Relaxed structures: Fm-3m Rh(111) on Pnma BaCO3(100)

8 cells of Rh(111) on 1 of BaCO3(100), with [10-1] along [010]; the film is strained by −0.8% and −4.0% in the plane and +1.5% along its normal. The learned potential PET-MAD placed the film on the substrate, for up to three pairs of terminations. DFT then relaxed up to 6 Å on each side of the interface, with the rest of the substrate held and the rest of the film rigid, and the same atoms of each slab alone.

The interface (Ba12C12O36Rh48), relaxed in r2SCAN+rVV10:
108
Lattice="5.3228 0 0 0 8.9186 0 0 0 44.8" pbc="T T F"
O 0.221 1.583 7.086
O 2.446 1.579 7.111
C 1.335 2.238 7.067
O 1.337 3.523 7.081
Ba 3.994 3.58 7.933
Ba 1.326 8.274 8.034
O 2.872 6.088 8.902
O 5.106 6.087 8.913
C 3.989 6.724 8.93
O 3.99 8.019 8.921
C 1.332 2.182 10.119
O 0.215 2.82 10.122
O 2.448 2.82 10.127
O 1.331 0.887 10.165
Ba 1.333 5.201 11.044
Ba 3.991 0.742 11.147
O 3.992 5.343 12.098
C 3.992 6.636 12.147
O 2.871 7.284 12.148
O 5.113 7.284 12.148
O 0.21 1.635 13.204
O 2.452 1.635 13.204
C 1.331 2.283 13.205
O 1.331 3.576 13.254
Ba 1.331 8.171 14.218
Ba 3.992 3.711 14.269
O 3.992 8.036 15.234
O 2.871 6.094 15.283
O 5.113 6.094 15.283
C 3.992 6.742 15.283
C 1.331 2.176 16.34
O 0.21 2.825 16.34
O 2.452 2.825 16.34
O 1.331 0.883 16.39
Ba 3.992 0.748 17.405
Ba 1.331 5.207 17.354
O 3.992 5.343 18.369
C 3.992 6.636 18.418
O 2.871 7.284 18.419
O 5.113 7.284 18.419
O 0.21 1.635 19.475
O 2.452 1.635 19.475
C 1.331 2.283 19.476
O 1.331 3.569 19.524
Ba 3.992 3.712 20.534
Ba 1.33 8.168 20.51
O 2.875 6.091 21.524
O 5.107 6.091 21.524
C 3.991 6.739 21.533
O 3.991 8.028 21.508
C 1.33 2.157 22.617
O 0.213 2.803 22.596
O 2.446 2.803 22.596
O 1.33 0.873 22.704
Ba 1.328 5.144 23.61
Ba 3.991 0.79 23.681
O 3.988 5.34 24.447
C 3.988 6.635 24.487
O 2.867 7.284 24.468
O 5.111 7.283 24.469
Rh 3.987 5.088 26.724
Rh 0.014 7.367 26.73
Rh 2.638 7.367 26.731
Rh 1.325 0.685 26.804
Rh 0.006 2.881 26.78
Rh 2.645 2.881 26.781
Rh 1.325 5.096 26.848
Rh 3.987 0.688 26.853
Rh 3.987 3.628 28.941
Rh 1.325 8.078 28.939
Rh 2.654 1.395 29.006
Rh 5.319 1.395 29.006
Rh 1.325 3.622 28.996
Rh 2.661 5.855 28.964
Rh 5.312 5.855 28.964
Rh 3.987 8.074 28.969
Rh 1.325 2.115 31.189
Rh 3.987 2.112 31.182
Rh 2.659 4.345 31.176
Rh 5.314 4.345 31.176
Rh 1.325 6.575 31.167
Rh 3.987 6.572 31.17
Rh 2.655 8.799 31.173
Rh 5.319 8.799 31.173
Rh 1.326 0.608 33.397
Rh 3.987 0.608 33.397
Rh 2.656 2.837 33.397
Rh 5.318 2.837 33.397
Rh 1.326 5.067 33.397
Rh 3.987 5.067 33.397
Rh 2.656 7.297 33.397
Rh 5.318 7.297 33.397
Rh 2.653 1.33 35.588
Rh 5.314 1.33 35.588
Rh 1.322 3.56 35.588
Rh 3.983 3.56 35.588
Rh 2.653 5.789 35.588
Rh 5.314 5.789 35.588
Rh 1.322 8.019 35.588
Rh 3.983 8.019 35.588
Rh 1.324 2.064 37.768
Rh 3.985 2.064 37.768
Rh 2.655 4.294 37.768
Rh 5.316 4.294 37.768
Rh 1.324 6.523 37.768
Rh 3.985 6.523 37.768
Rh 2.655 8.753 37.768
Rh 5.316 8.753 37.768

The strained slab of Fm-3m Rh(111) alone (Rh48), relaxed in r2SCAN+rVV10:
48
Lattice="5.3228 0 0 0 8.9186 0 0 0 24" pbc="T T F"
Rh 1.323 0.669 6.504
Rh 3.985 0.669 6.504
Rh 2.654 2.899 6.504
Rh 5.315 2.899 6.504
Rh 1.323 5.129 6.504
Rh 3.985 5.129 6.504
Rh 2.654 7.358 6.504
Rh 5.315 7.358 6.504
Rh 2.654 1.398 8.69
Rh 5.315 1.398 8.69
Rh 1.323 3.627 8.689
Rh 3.984 3.627 8.689
Rh 2.654 5.857 8.69
Rh 5.315 5.857 8.69
Rh 1.323 8.087 8.689
Rh 3.984 8.087 8.689
Rh 1.323 2.118 10.891
Rh 3.984 2.118 10.891
Rh 2.654 4.348 10.891
Rh 5.315 4.348 10.891
Rh 1.323 6.577 10.891
Rh 3.984 6.577 10.891
Rh 2.654 8.807 10.891
Rh 5.315 8.807 10.891
Rh 1.323 0.615 13.112
Rh 3.985 0.615 13.112
Rh 2.654 2.844 13.112
Rh 5.315 2.844 13.112
Rh 1.323 5.074 13.112
Rh 3.985 5.074 13.112
Rh 2.654 7.304 13.112
Rh 5.315 7.304 13.112
Rh 2.65 1.337 15.303
Rh 5.312 1.337 15.303
Rh 1.32 3.567 15.303
Rh 3.981 3.567 15.303
Rh 2.65 5.796 15.303
Rh 5.312 5.796 15.303
Rh 1.32 8.026 15.303
Rh 3.981 8.026 15.303
Rh 1.322 2.071 17.483
Rh 3.983 2.071 17.483
Rh 2.652 4.301 17.483
Rh 5.314 4.301 17.483
Rh 1.322 6.53 17.483
Rh 3.983 6.53 17.483
Rh 2.652 8.76 17.483
Rh 5.314 8.76 17.483
